Relaxed structures from a DFT study of these cases:
- MoO2Cl2 adsorbed on a full inhibitor layer of (dimethylamino)trimethylsilane (bound by SiMe3(NMe2) → SiC5H14N* + ½ H2; 2.0 per nm²) on bare Co(0001)
- the reaction MoO2Cl2 → MoO2Cl* + Cl* at a full inhibitor layer of (dimethylamino)trimethylsilane (bound by SiMe3(NMe2) → SiC5H14N* + ½ H2; 2.0 per nm²) on bare Co(0001)
- the reaction MoO2Cl2 → MoOCl2* + O* at a full inhibitor layer of (dimethylamino)trimethylsilane (bound by SiMe3(NMe2) → SiC5H14N* + ½ H2; 2.0 per nm²) on bare Co(0001)
- the reaction [C5H14NSi]* + MoO2Cl2 → Cl* + [C5H14NSi]MoO2Cl* at a full inhibitor layer of (dimethylamino)trimethylsilane (bound by SiMe3(NMe2) → SiC5H14N* + ½ H2; 2.0 per nm²) on bare Co(0001)
- MoO2Cl2 adsorbed on a full inhibitor layer of (dimethylamino)trimethylsilane (bound by SiMe3(NMe2) → SiC5H14N* + ½ H2; 2.0 per nm²), less one molecule per cell, on bare Co(0001)
- the reaction MoO2Cl2 → MoOCl2* + O* at a full inhibitor layer of (dimethylamino)trimethylsilane (bound by SiMe3(NMe2) → SiC5H14N* + ½ H2; 2.0 per nm²), less one molecule per cell, on bare Co(0001)
- the reaction MoO2Cl2 → MoO2Cl* + Cl* at a full inhibitor layer of (dimethylamino)trimethylsilane (bound by SiMe3(NMe2) → SiC5H14N* + ½ H2; 2.0 per nm²), less one molecule per cell, on bare Co(0001)
- the reaction [C5H14NSi]* + MoO2Cl2 → Cl* + [C5H14NSi]MoO2Cl* at a full inhibitor layer of (dimethylamino)trimethylsilane (bound by SiMe3(NMe2) → SiC5H14N* + ½ H2; 2.0 per nm²), less one molecule per cell, on bare Co(0001)

They can include metastable forms and reference structures, such as a clean host or a free molecule. Learned potentials proposed many of the starting structures, and made any amorphous part.

A slab (C15Cl2Co112H42MoN3O2Si3, net moment 200.8 μB), relaxed in r2SCAN+rVV10 with the first 56 atoms held:
180
Lattice="13.0347 0 0 -6.5174 11.2884 0 0 0 25" pbc="T T F"
Co 3.724 0.537 6
Co 10.242 0.537 6
Co -0.466 1.344 6
Co 6.052 1.344 6
Co 1.862 2.15 6
Co 8.38 2.15 6
Co 4.19 2.957 6
Co 10.707 2.957 6
Co 0 3.763 6
Co 6.517 3.763 6
Co 2.328 4.569 6
Co 8.845 4.569 6
Co -1.862 5.375 6
Co 4.655 5.375 6
Co 0.465 6.182 6
Co 6.983 6.182 6
Co -3.724 6.988 6
Co 2.793 6.988 6
Co -1.397 7.794 6
Co 5.121 7.794 6
Co 0.931 8.601 6
Co 7.448 8.601 6
Co -3.259 9.407 6
Co 3.259 9.407 6
Co -0.931 10.213 6
Co 5.586 10.213 6
Co -5.121 11.02 6
Co 1.397 11.02 6
Co 5.121 0.269 8.001
Co 11.638 0.269 8.001
Co 0.931 1.075 8.001
Co 7.448 1.075 8.001
Co 3.259 1.881 8.001
Co 9.776 1.881 8.001
Co -0.931 2.688 8.001
Co 5.586 2.688 8.001
Co 1.397 3.494 8.001
Co 7.914 3.494 8.001
Co 3.724 4.3 8.001
Co 10.242 4.3 8.001
Co -0.465 5.107 8.001
Co 6.052 5.107 8.001
Co 1.862 5.913 8.001
Co 8.38 5.913 8.001
Co -2.328 6.719 8.001
Co 4.19 6.719 8.001
Co 0 7.526 8.001
Co 6.517 7.526 8.001
Co -4.19 8.332 8.001
Co 2.328 8.332 8.001
Co -1.862 9.138 8.001
Co 4.655 9.138 8.001
Co 0.466 9.945 8.001
Co 6.983 9.945 8.001
Co -3.724 10.751 8.001
Co 2.793 10.751 8.001
Co 10.242 0.56 10.028
Co -0.456 1.345 10.017
Co 1.87 2.156 10.034
Co 4.187 2.959 10.048
Co 2.339 4.578 10.019
Co -3.69 6.998 10.046
Co 2.793 7.006 10.046
Co -1.385 7.813 10.031
Co 0.956 8.62 10.037
Co -5.107 11.014 10.032
Co 1.41 11.028 10.024
Co 3.741 0.539 10.104
Co 6.027 1.323 10.077
Co 8.369 2.174 10.066
Co 10.721 2.971 10.05
Co 0.001 3.793 10.078
Co 6.54 3.777 10.1
Co 8.862 4.557 10.066
Co -1.836 5.379 10.077
Co 4.672 5.402 10.069
Co 0.449 6.171 10.076
Co 6.969 6.174 10.082
Co 5.139 7.826 10.092
Co 7.47 8.585 10.07
Co -3.265 9.414 10.067
Co 3.293 9.411 10.114
Co -0.939 10.247 10.081
Co 5.577 10.191 10.078
Co 11.637 0.27 11.928
Co 0.911 1.071 11.917
Co 7.431 1.093 11.94
Co 9.797 1.913 11.942
Co -0.902 2.661 11.95
Co 5.576 2.683 11.942
Co 1.407 3.487 11.938
Co 3.693 4.296 11.935
Co 1.878 5.899 11.916
Co 0.046 7.575 11.925
Co -1.853 9.12 11.948
Co 0.459 9.973 11.947
Co 6.975 9.96 11.944
Co 2.774 10.814 11.935
Co 3.226 1.88 12.01
Co 10.312 4.317 12.009
Co 8.394 5.889 11.95
Co -2.252 6.712 11.987
Co 4.198 6.79 11.981
Co 6.573 7.539 12.042
Co -4.161 8.314 12.026
Co 2.335 8.348 12.027
Co -3.739 10.739 12.015
Co 5.938 5.069 12.103
Co 7.96 3.522 12.188
Co -0.4 5.103 12.237
Co 5.118 0.251 12.295
Co 4.664 9.166 12.32
O 7.954 7.051 13.508
C 3.452 0.624 13.725
C -1.807 5.449 13.789
C 3.54 8.241 13.819
H 2.546 10.61 13.878
H 2.951 1.563 14.041
H 2.437 8.304 14
H -3.748 11.093 14.032
H 5.174 2.575 14.129
O 5.87 5.078 14.133
Mo 7.602 5.27 14.134
H -2.289 6.382 14.127
H -0.108 7.418 14.08
H -0.62 1.994 14.215
H -2.433 4.62 14.154
H 3.892 7.298 14.25
N -0.443 5.335 14.317
H -2.041 8.54 14.26
N 4.763 0.505 14.377
N 4.225 9.396 14.4
Cl 8.402 2.963 14.486
H 2.18 3.685 14.535
H 7.464 9.222 14.523
H 10.442 0.192 14.616
C 3.352 10.553 14.638
C 0.096 6.614 14.803
C 5.207 1.804 14.913
H 1.177 6.536 14.923
H -6.123 10.864 14.893
H -3.539 9.049 15.027
H 0.608 9.777 14.996
C -0.921 2.453 15.167
H 11.025 2.547 15.18
C -2.465 8.962 15.178
H 6.229 1.735 15.273
C 7.016 9.851 15.297
C 1.788 3.849 15.547
Si -0.064 4.057 15.53
H 5.527 6.696 15.575
H 2.825 10.472 15.592
H 4.547 2.149 15.718
Si -1.618 10.536 15.652
H -0.364 6.908 15.754
Si 5.36 9.19 15.798
C 0.193 10.215 15.909
H -0.635 1.757 15.964
H 2.312 4.712 15.966
H -2.319 8.229 15.979
H 0.752 11.125 16.134
H 2.05 2.98 16.158
Cl 8.658 5.761 16.225
H -5.343 9.883 16.157
C 5.345 7.426 16.361
H 0.349 9.511 16.731
H 4.379 7.192 16.819
H 3.095 0.315 16.98
H 4.697 11.281 17.048
H -1.726 4.969 17.126
H 6.12 7.282 17.118
C -0.681 4.654 17.191
C 4.75 10.21 17.248
C -2.425 11.211 17.201
H -0.094 5.481 17.596
H 3.772 9.884 17.609
H 4.67 0.719 17.673
H -0.63 3.834 17.912
H -2.546 10.408 17.932
H 5.461 10.062 18.067

A slab (C15Cl2Co112H42MoN3O2Si3, net moment 200.7 μB), relaxed in r2SCAN+rVV10 with the first 56 atoms held:
180
Lattice="13.0347 0 0 -6.5174 11.2884 0 0 0 25" pbc="T T F"
Co 3.724 0.537 6
Co 10.242 0.537 6
Co -0.466 1.344 6
Co 6.052 1.344 6
Co 1.862 2.15 6
Co 8.38 2.15 6
Co 4.19 2.957 6
Co 10.707 2.957 6
Co 0 3.763 6
Co 6.517 3.763 6
Co 2.328 4.569 6
Co 8.845 4.569 6
Co -1.862 5.375 6
Co 4.655 5.375 6
Co 0.465 6.182 6
Co 6.983 6.182 6
Co -3.724 6.988 6
Co 2.793 6.988 6
Co -1.397 7.794 6
Co 5.121 7.794 6
Co 0.931 8.601 6
Co 7.448 8.601 6
Co -3.259 9.407 6
Co 3.259 9.407 6
Co -0.931 10.213 6
Co 5.586 10.213 6
Co -5.121 11.02 6
Co 1.397 11.02 6
Co 5.121 0.269 8.001
Co 11.638 0.269 8.001
Co 0.931 1.075 8.001
Co 7.448 1.075 8.001
Co 3.259 1.881 8.001
Co 9.776 1.881 8.001
Co -0.931 2.688 8.001
Co 5.586 2.688 8.001
Co 1.397 3.494 8.001
Co 7.914 3.494 8.001
Co 3.724 4.3 8.001
Co 10.242 4.3 8.001
Co -0.465 5.107 8.001
Co 6.052 5.107 8.001
Co 1.862 5.913 8.001
Co 8.38 5.913 8.001
Co -2.328 6.719 8.001
Co 4.19 6.719 8.001
Co 0 7.526 8.001
Co 6.517 7.526 8.001
Co -4.19 8.332 8.001
Co 2.328 8.332 8.001
Co -1.862 9.138 8.001
Co 4.655 9.138 8.001
Co 0.466 9.945 8.001
Co 6.983 9.945 8.001
Co -3.724 10.751 8.001
Co 2.793 10.751 8.001
Co 10.245 0.554 10.037
Co -0.459 1.346 10.015
Co 8.376 2.144 10.045
Co 1.867 2.155 10.039
Co 4.182 2.956 10.046
Co 2.341 4.573 10.023
Co -1.396 7.803 10.033
Co 0.951 8.611 10.037
Co 7.462 8.596 10.031
Co -3.256 9.419 10.049
Co -5.11 11.019 10.034
Co 1.406 11.024 10.035
Co 3.742 0.542 10.097
Co 6.039 1.32 10.096
Co 10.701 2.969 10.062
Co -0.003 3.791 10.077
Co 6.522 3.779 10.078
Co 8.864 4.584 10.093
Co -1.834 5.377 10.088
Co 4.679 5.397 10.08
Co 0.446 6.166 10.079
Co 6.997 6.161 10.096
Co -3.718 6.972 10.074
Co 2.789 6.993 10.05
Co 5.12 7.814 10.077
Co 3.289 9.4 10.104
Co -0.94 10.247 10.084
Co 5.577 10.186 10.078
Co 11.646 0.262 11.931
Co 0.907 1.074 11.922
Co -0.91 2.661 11.945
Co 5.567 2.698 11.934
Co 1.404 3.488 11.944
Co 3.698 4.306 11.942
Co 1.87 5.893 11.925
Co 0.039 7.565 11.929
Co 6.534 7.55 11.935
Co -4.176 8.358 11.938
Co -1.847 9.123 11.945
Co 2.788 10.778 11.923
Co 7.437 1.064 11.998
Co 3.231 1.887 12.01
Co 9.812 1.894 11.991
Co 7.937 3.514 12.001
Co 10.301 4.317 12.018
Co -2.285 6.732 11.999
Co 4.187 6.774 11.997
Co 2.334 8.332 12.027
Co 0.462 9.96 11.952
Co 6.991 9.951 11.95
Co -3.729 10.754 12.005
Co 5.97 5.109 12.142
Co 8.389 5.96 12.118
Co -0.413 5.098 12.241
Co 5.118 0.263 12.287
Co 4.669 9.165 12.306
C 3.455 0.621 13.72
C -1.839 5.463 13.778
C 3.607 8.184 13.827
H 2.598 10.565 13.924
H 2.952 1.56 14.032
Cl 8.42 2.084 14.004
H -3.753 11.097 14.017
H -2.48 4.636 14.131
O 8.425 6.139 14.086
H -2.332 6.391 14.108
H -0.146 7.422 14.067
H 2.518 8.237 14.054
H 5.189 2.552 14.169
Mo 7.585 4.585 14.187
O 5.861 4.919 14.153
H 3.998 7.245 14.241
H -1.091 2.099 14.328
N -0.488 5.342 14.328
H -2.352 8.559 14.258
N 4.752 0.494 14.395
N 4.299 9.359 14.359
H -5.559 10.053 14.447
H 1.995 3.527 14.533
H 10.468 0.121 14.726
H 6.53 7.215 14.738
C 3.398 10.471 14.682
C 0.048 6.626 14.803
H 0.551 9.684 14.845
H 1.127 6.547 14.942
H -0.012 0.136 14.965
C 5.173 1.788 14.958
C -2.614 8.989 15.233
H -3.691 9.16 15.228
C -1.22 2.573 15.309
C 6.881 10.449 15.278
H 6.169 1.714 15.392
H 10.753 2.785 15.455
C 1.647 3.722 15.554
Si -0.179 4.082 15.579
H 2.881 10.304 15.631
Si -1.62 10.502 15.646
H 4.469 2.141 15.72
H -0.425 6.937 15.741
C 6.192 7.518 15.728
Si 5.535 9.231 15.668
C 0.187 10.104 15.788
H 2.246 4.545 15.952
H -2.415 8.229 15.995
H 0.772 11.002 16.003
H -0.928 1.846 16.074
H 5.47 6.779 16.079
H -5.494 10.588 16.14
H 1.86 2.836 16.161
H 7.066 7.468 16.383
Cl 8.141 4.108 16.465
H 0.373 9.381 16.588
H 3.241 0.328 17.128
C -0.698 4.783 17.234
H -1.727 5.154 17.191
C 4.729 9.663 17.303
C -2.276 11.192 17.258
H 4.453 10.714 17.392
H 3.837 9.06 17.489
H -0.052 5.584 17.597
H 4.882 0.678 17.682
H -0.681 3.984 17.98
H -2.358 10.387 17.993
H 5.442 9.437 18.101

A slab (C15Cl2Co112H42MoN3O2Si3, net moment 200.7 μB), relaxed in r2SCAN+rVV10 with the first 56 atoms held:
180
Lattice="13.0347 0 0 -6.5174 11.2884 0 0 0 25" pbc="T T F"
Co 3.724 0.537 6
Co 10.242 0.537 6
Co -0.466 1.344 6
Co 6.052 1.344 6
Co 1.862 2.15 6
Co 8.38 2.15 6
Co 4.19 2.957 6
Co 10.707 2.957 6
Co 0 3.763 6
Co 6.517 3.763 6
Co 2.328 4.569 6
Co 8.845 4.569 6
Co -1.862 5.375 6
Co 4.655 5.375 6
Co 0.465 6.182 6
Co 6.983 6.182 6
Co -3.724 6.988 6
Co 2.793 6.988 6
Co -1.397 7.794 6
Co 5.121 7.794 6
Co 0.931 8.601 6
Co 7.448 8.601 6
Co -3.259 9.407 6
Co 3.259 9.407 6
Co -0.931 10.213 6
Co 5.586 10.213 6
Co -5.121 11.02 6
Co 1.397 11.02 6
Co 5.121 0.269 8.001
Co 11.638 0.269 8.001
Co 0.931 1.075 8.001
Co 7.448 1.075 8.001
Co 3.259 1.881 8.001
Co 9.776 1.881 8.001
Co -0.931 2.688 8.001
Co 5.586 2.688 8.001
Co 1.397 3.494 8.001
Co 7.914 3.494 8.001
Co 3.724 4.3 8.001
Co 10.242 4.3 8.001
Co -0.465 5.107 8.001
Co 6.052 5.107 8.001
Co 1.862 5.913 8.001
Co 8.38 5.913 8.001
Co -2.328 6.719 8.001
Co 4.19 6.719 8.001
Co 0 7.526 8.001
Co 6.517 7.526 8.001
Co -4.19 8.332 8.001
Co 2.328 8.332 8.001
Co -1.862 9.138 8.001
Co 4.655 9.138 8.001
Co 0.466 9.945 8.001
Co 6.983 9.945 8.001
Co -3.724 10.751 8.001
Co 2.793 10.751 8.001
Co 10.246 0.555 10.037
Co -0.459 1.346 10.015
Co 8.376 2.143 10.045
Co 1.867 2.156 10.039
Co 4.182 2.956 10.047
Co 2.341 4.573 10.023
Co -1.397 7.804 10.032
Co 0.951 8.61 10.036
Co 7.462 8.596 10.03
Co -3.255 9.419 10.05
Co -5.11 11.019 10.035
Co 1.406 11.024 10.035
Co 3.742 0.542 10.097
Co 6.039 1.32 10.097
Co 10.7 2.969 10.061
Co -0.003 3.792 10.077
Co 6.521 3.778 10.077
Co 8.863 4.585 10.092
Co -1.834 5.378 10.087
Co 4.679 5.398 10.08
Co 0.447 6.166 10.079
Co 6.998 6.16 10.097
Co -3.719 6.971 10.076
Co 2.79 6.993 10.051
Co 5.12 7.814 10.077
Co 3.289 9.4 10.103
Co -0.94 10.246 10.083
Co 5.577 10.186 10.078
Co 11.646 0.262 11.931
Co 0.907 1.074 11.923
Co -0.911 2.662 11.945
Co 5.566 2.697 11.936
Co 1.403 3.489 11.944
Co 3.698 4.307 11.942
Co 1.869 5.893 11.925
Co 0.04 7.564 11.928
Co 6.537 7.55 11.935
Co -4.175 8.358 11.939
Co -1.846 9.123 11.945
Co 6.992 9.951 11.95
Co 2.788 10.779 11.923
Co 7.438 1.064 12.002
Co 3.229 1.887 12.01
Co 9.811 1.893 11.993
Co 7.935 3.513 11.995
Co 10.304 4.315 12.016
Co -2.283 6.732 12
Co 4.188 6.776 11.998
Co 2.335 8.333 12.027
Co 0.464 9.961 11.95
Co -3.73 10.756 12.007
Co 5.97 5.111 12.139
Co 8.392 5.96 12.12
Co -0.413 5.097 12.244
Co 5.119 0.262 12.287
Co 4.671 9.167 12.305
C 3.458 0.626 13.722
C -1.839 5.469 13.779
C 3.611 8.181 13.826
H 2.6 10.562 13.926
H 2.956 1.566 14.032
Cl 8.428 2.083 14.004
H -3.75 11.102 14.021
H -2.482 4.646 14.135
O 5.848 4.93 14.145
O 8.431 6.113 14.094
H -2.329 6.398 14.11
H -0.133 7.424 14.065
H 2.523 8.233 14.056
H 5.194 2.556 14.163
Mo 7.569 4.573 14.183
H 4.005 7.242 14.239
H -1.079 2.095 14.334
N -0.487 5.346 14.327
H -2.322 8.557 14.268
N 4.756 0.499 14.396
N 4.302 9.356 14.358
H -5.569 10.083 14.448
H 1.999 3.549 14.543
H 10.467 0.117 14.734
H 6.6 7.246 14.739
C 3.399 10.466 14.685
C 0.052 6.628 14.803
H 1.131 6.545 14.948
H 0.553 9.695 14.864
H -0.02 0.153 15.004
C 5.178 1.794 14.954
C -2.608 8.994 15.232
H -3.686 9.161 15.201
C -1.224 2.578 15.309
C 6.875 10.46 15.293
H 6.174 1.722 15.389
H 10.747 2.792 15.435
C 1.643 3.725 15.565
Si -0.183 4.087 15.581
H 2.88 10.293 15.632
H 4.474 2.15 15.716
H -0.424 6.943 15.738
C 6.216 7.525 15.72
Si 5.537 9.228 15.669
Si -1.622 10.511 15.651
C 0.185 10.115 15.806
H 2.239 4.541 15.982
H 5.497 6.766 16.03
H -2.423 8.241 16.006
H 0.769 11.011 16.025
H -0.946 1.859 16.086
H 1.851 2.829 16.157
H -5.493 10.58 16.153
H 7.065 7.479 16.409
Cl 8.064 4.086 16.474
H 0.366 9.391 16.606
H 3.225 0.343 17.109
C -0.711 4.79 17.233
H -1.74 5.16 17.183
C 4.722 9.639 17.304
C -2.295 11.207 17.254
H 4.44 10.688 17.404
H 3.831 9.03 17.48
H -0.068 5.591 17.599
H 4.859 0.696 17.681
H -0.697 3.991 17.98
H -2.386 10.406 17.992
H 5.432 9.408 18.104

A slab (C15Cl2Co112H42MoN3O2Si3, net moment 200.5 μB), relaxed in r2SCAN+rVV10 with the first 56 atoms held:
180
Lattice="13.0347 0 0 -6.5174 11.2884 0 0 0 25" pbc="T T F"
Co 3.724 0.537 6
Co 10.242 0.537 6
Co -0.466 1.344 6
Co 6.052 1.344 6
Co 1.862 2.15 6
Co 8.38 2.15 6
Co 4.19 2.957 6
Co 10.707 2.957 6
Co 0 3.763 6
Co 6.517 3.763 6
Co 2.328 4.569 6
Co 8.845 4.569 6
Co -1.862 5.375 6
Co 4.655 5.375 6
Co 0.465 6.182 6
Co 6.983 6.182 6
Co -3.724 6.988 6
Co 2.793 6.988 6
Co -1.397 7.794 6
Co 5.121 7.794 6
Co 0.931 8.601 6
Co 7.448 8.601 6
Co -3.259 9.407 6
Co 3.259 9.407 6
Co -0.931 10.213 6
Co 5.586 10.213 6
Co -5.121 11.02 6
Co 1.397 11.02 6
Co 5.121 0.269 8.001
Co 11.638 0.269 8.001
Co 0.931 1.075 8.001
Co 7.448 1.075 8.001
Co 3.259 1.881 8.001
Co 9.776 1.881 8.001
Co -0.931 2.688 8.001
Co 5.586 2.688 8.001
Co 1.397 3.494 8.001
Co 7.914 3.494 8.001
Co 3.724 4.3 8.001
Co 10.242 4.3 8.001
Co -0.465 5.107 8.001
Co 6.052 5.107 8.001
Co 1.862 5.913 8.001
Co 8.38 5.913 8.001
Co -2.328 6.719 8.001
Co 4.19 6.719 8.001
Co 0 7.526 8.001
Co 6.517 7.526 8.001
Co -4.19 8.332 8.001
Co 2.328 8.332 8.001
Co -1.862 9.138 8.001
Co 4.655 9.138 8.001
Co 0.466 9.945 8.001
Co 6.983 9.945 8.001
Co -3.724 10.751 8.001
Co 2.793 10.751 8.001
Co 10.24 0.563 10.038
Co -0.458 1.35 10.016
Co 1.868 2.157 10.035
Co 4.185 2.955 10.045
Co 2.338 4.576 10.02
Co -3.703 6.983 10.04
Co 2.793 7 10.048
Co -1.395 7.804 10.041
Co 0.952 8.613 10.038
Co -5.108 11.019 10.033
Co 1.404 11.03 10.038
Co 3.743 0.543 10.103
Co 6.041 1.318 10.095
Co 8.374 2.155 10.079
Co 10.704 2.969 10.065
Co -0.004 3.796 10.072
Co 6.525 3.775 10.068
Co 8.861 4.561 10.052
Co -1.84 5.382 10.093
Co 4.675 5.398 10.066
Co 0.447 6.17 10.076
Co 6.978 6.187 10.113
Co 5.14 7.825 10.108
Co 7.46 8.587 10.056
Co -3.258 9.422 10.055
Co 3.288 9.405 10.101
Co -0.942 10.245 10.084
Co 5.575 10.194 10.076
Co 11.642 0.273 11.928
Co 0.909 1.079 11.922
Co -0.908 2.666 11.945
Co 5.562 2.682 11.926
Co 1.404 3.488 11.937
Co 3.698 4.298 11.933
Co 1.871 5.892 11.918
Co 0.034 7.564 11.93
Co -4.145 8.326 11.942
Co 0.461 9.963 11.949
Co 6.991 9.967 11.937
Co 2.785 10.783 11.923
Co 7.433 1.069 12.017
Co 3.224 1.884 12.009
Co 9.814 1.9 12.006
Co 7.934 3.53 12.017
Co 10.292 4.321 12.011
Co 8.407 5.899 11.998
Co -2.304 6.723 12.023
Co 4.192 6.765 11.981
Co 2.337 8.329 12.026
Co -1.844 9.121 11.951
Co -3.736 10.748 12.016
Co 5.978 5.061 12.084
Co 6.562 7.594 12.07
Co -0.41 5.101 12.226
Co 5.116 0.257 12.291
Co 4.645 9.18 12.285
C 3.455 0.636 13.726
C -1.817 5.446 13.762
C 3.618 8.204 13.817
H 2.566 10.513 13.843
Cl 8.418 2.162 13.915
H 2.962 1.583 14.026
H 2.522 8.209 14.028
H -3.756 11.121 14.045
H 5.205 2.585 14.138
H -2.468 4.635 14.12
O 5.888 4.963 14.079
Mo 7.304 6.015 14.095
H -2.296 6.385 14.09
H -0.127 7.418 14.062
O 6.711 7.678 14.065
H 4.031 7.262 14.2
H -0.845 2.005 14.302
N -0.463 5.334 14.308
H -2.197 8.557 14.283
N 4.763 0.518 14.386
N 4.267 9.364 14.419
H 2.077 3.553 14.495
H 10.407 0.15 14.617
H -5.597 9.794 14.611
C 3.35 10.492 14.625
C 0.064 6.618 14.794
C 5.202 1.819 14.925
H 1.144 6.544 14.939
H 0.566 9.725 14.936
H -3.627 9.134 15.133
C -1.092 2.518 15.241
C -2.549 8.999 15.223
H 6.213 1.746 15.318
H 10.864 2.69 15.262
H -6.329 11.23 15.333
C 1.722 3.759 15.512
Si -0.114 4.064 15.536
C 6.934 10.174 15.5
H 2.792 10.399 15.558
H 4.52 2.173 15.707
H -0.416 6.92 15.732
Si -1.622 10.545 15.656
H 2.296 4.608 15.891
Cl 8.733 5.57 15.878
H 5.145 6.726 15.922
Si 5.36 9.249 15.868
C 0.183 10.168 15.86
H -2.382 8.265 16.018
H -0.85 1.835 16.063
H 1.962 2.894 16.137
H 0.766 11.067 16.067
H -5.417 10.11 16.353
C 5.454 7.526 16.595
H 0.348 9.461 16.679
H 6.479 7.303 16.902
H 3.164 0.366 17.047
H 10.973 0.013 17.07
C -0.631 4.728 17.208
H -1.657 5.107 17.182
C -2.357 11.243 17.231
C 4.576 10.236 17.272
H 4.825 7.478 17.488
H 0.02 5.523 17.576
H 3.608 9.837 17.585
H 4.772 0.74 17.677
H -0.602 3.917 17.94
H -2.466 10.445 17.97
H 5.251 10.137 18.129

A slab (C15Cl2Co112H42MoN3O2Si3, net moment 199.5 μB), relaxed in r2SCAN+rVV10 with the first 56 atoms held:
180
Lattice="13.0347 0 0 -6.5174 11.2884 0 0 0 25" pbc="T T F"
Co 3.724 0.537 6
Co 10.242 0.537 6
Co -0.466 1.344 6
Co 6.052 1.344 6
Co 1.862 2.15 6
Co 8.38 2.15 6
Co 4.19 2.957 6
Co 10.707 2.957 6
Co 0 3.763 6
Co 6.517 3.763 6
Co 2.328 4.569 6
Co 8.845 4.569 6
Co -1.862 5.375 6
Co 4.655 5.375 6
Co 0.465 6.182 6
Co 6.983 6.182 6
Co -3.724 6.988 6
Co 2.793 6.988 6
Co -1.397 7.794 6
Co 5.121 7.794 6
Co 0.931 8.601 6
Co 7.448 8.601 6
Co -3.259 9.407 6
Co 3.259 9.407 6
Co -0.931 10.213 6
Co 5.586 10.213 6
Co -5.121 11.02 6
Co 1.397 11.02 6
Co 5.121 0.269 8.001
Co 11.638 0.269 8.001
Co 0.931 1.075 8.001
Co 7.448 1.075 8.001
Co 3.259 1.881 8.001
Co 9.776 1.881 8.001
Co -0.931 2.688 8.001
Co 5.586 2.688 8.001
Co 1.397 3.494 8.001
Co 7.914 3.494 8.001
Co 3.724 4.3 8.001
Co 10.242 4.3 8.001
Co -0.465 5.107 8.001
Co 6.052 5.107 8.001
Co 1.862 5.913 8.001
Co 8.38 5.913 8.001
Co -2.328 6.719 8.001
Co 4.19 6.719 8.001
Co 0 7.526 8.001
Co 6.517 7.526 8.001
Co -4.19 8.332 8.001
Co 2.328 8.332 8.001
Co -1.862 9.138 8.001
Co 4.655 9.138 8.001
Co 0.466 9.945 8.001
Co 6.983 9.945 8.001
Co -3.724 10.751 8.001
Co 2.793 10.751 8.001
Co 10.243 0.56 10.028
Co -0.458 1.351 10.016
Co 1.871 2.159 10.043
Co 10.71 2.979 10.049
Co 2.343 4.574 10.033
Co 4.658 5.401 10.04
Co -1.391 7.81 10.027
Co 0.956 8.61 10.033
Co 7.462 8.602 10.035
Co -3.256 9.431 10.049
Co -5.113 11.024 10.039
Co 1.406 11.032 10.027
Co 3.736 0.547 10.104
Co 6.023 1.329 10.089
Co 8.369 2.161 10.052
Co 4.187 2.968 10.054
Co 0.001 3.793 10.082
Co 6.538 3.758 10.085
Co 8.841 4.565 10.123
Co -1.84 5.379 10.081
Co 0.45 6.165 10.075
Co 7.002 6.174 10.068
Co -3.713 6.975 10.066
Co 2.793 6.998 10.057
Co 5.126 7.816 10.09
Co 3.291 9.404 10.102
Co 5.575 10.191 10.074
Co -0.935 10.251 10.074
Co 11.648 0.262 11.92
Co 0.909 1.078 11.931
Co -0.904 2.664 11.946
Co 1.876 5.893 11.929
Co 0.043 7.559 11.923
Co -4.172 8.373 11.93
Co -1.846 9.123 11.936
Co 0.461 9.944 11.935
Co 2.79 10.766 11.914
Co 7.413 1.033 12
Co 3.238 1.896 12.018
Co 9.826 1.899 11.98
Co 5.56 2.705 11.961
Co 1.416 3.495 11.952
Co 3.736 4.329 11.958
Co 10.289 4.333 12.009
Co 6.021 5.123 12.003
Co -2.283 6.745 11.986
Co 4.21 6.755 12.006
Co 6.536 7.542 11.961
Co 2.341 8.326 12.028
Co 6.983 9.947 11.954
Co -3.75 10.76 12.023
Co 8.391 5.973 12.083
Co 7.902 3.514 12.2
Co -0.415 5.103 12.219
Co 5.108 0.232 12.255
Co 4.666 9.172 12.304
O 8.429 2.007 13.194
C 3.519 0.648 13.735
C -1.894 5.517 13.738
C 3.567 8.254 13.815
H 2.5 10.605 13.929
H -2.335 6.481 14.047
H 2.468 8.299 14.012
H -3.722 11.157 14.047
H 3.091 1.616 14.069
H 5.309 2.473 14.071
H -2.584 4.745 14.116
Mo 7.219 4.909 14.141
O 8.4 6.198 14.056
H -0.15 7.428 14.074
H -0.859 1.962 14.246
N 4.84 0.429 14.332
N -0.545 5.354 14.282
H 3.943 7.325 14.265
H -2.578 8.626 14.251
N 4.241 9.44 14.357
H 10.41 0.229 14.575
H 1.937 3.587 14.643
H 6.32 7.374 14.569
C 3.351 10.576 14.637
H 7.39 8.753 14.657
C 5.448 1.677 14.819
H 10.677 2.759 14.792
C 0.027 6.609 14.789
H 0.569 9.593 14.829
H 1.105 6.499 14.925
H 6.516 1.547 14.977
C -1.317 2.553 15.052
C 6.695 8.146 15.242
Cl 5.153 5.04 15.333
C -2.699 9.032 15.263
H -3.751 9.298 15.377
Si -0.333 4.051 15.507
C 1.489 3.697 15.637
Si -1.587 10.471 15.627
H 2.891 10.488 15.629
H 12.912 0.05 15.734
H 4.966 2.047 15.731
H -0.438 6.906 15.736
Cl 8.107 3.532 15.834
Si 5.268 9.14 15.808
C 0.195 9.983 15.78
H 11.698 1.922 15.943
H 7.24 7.65 16.047
H -2.493 8.228 15.976
H 0.8 10.848 16.056
H 1.648 2.761 16.182
H 2.044 4.479 16.161
H 0.329 9.217 16.549
C 5.888 10.75 16.503
H 3.927 7.259 16.713
H 11.635 0.074 16.971
H -2.058 5.042 16.986
H 3.365 0.465 17.069
C -1.029 4.697 17.12
C 4.195 8.26 17.057
C -2.193 11.248 17.218
H 3.278 8.813 17.274
H 6.628 10.504 17.271
H 5.025 0.685 17.635
H -0.442 5.507 17.557
H -1.057 3.885 17.851
H 4.74 8.145 17.997
H -2.351 10.466 17.965
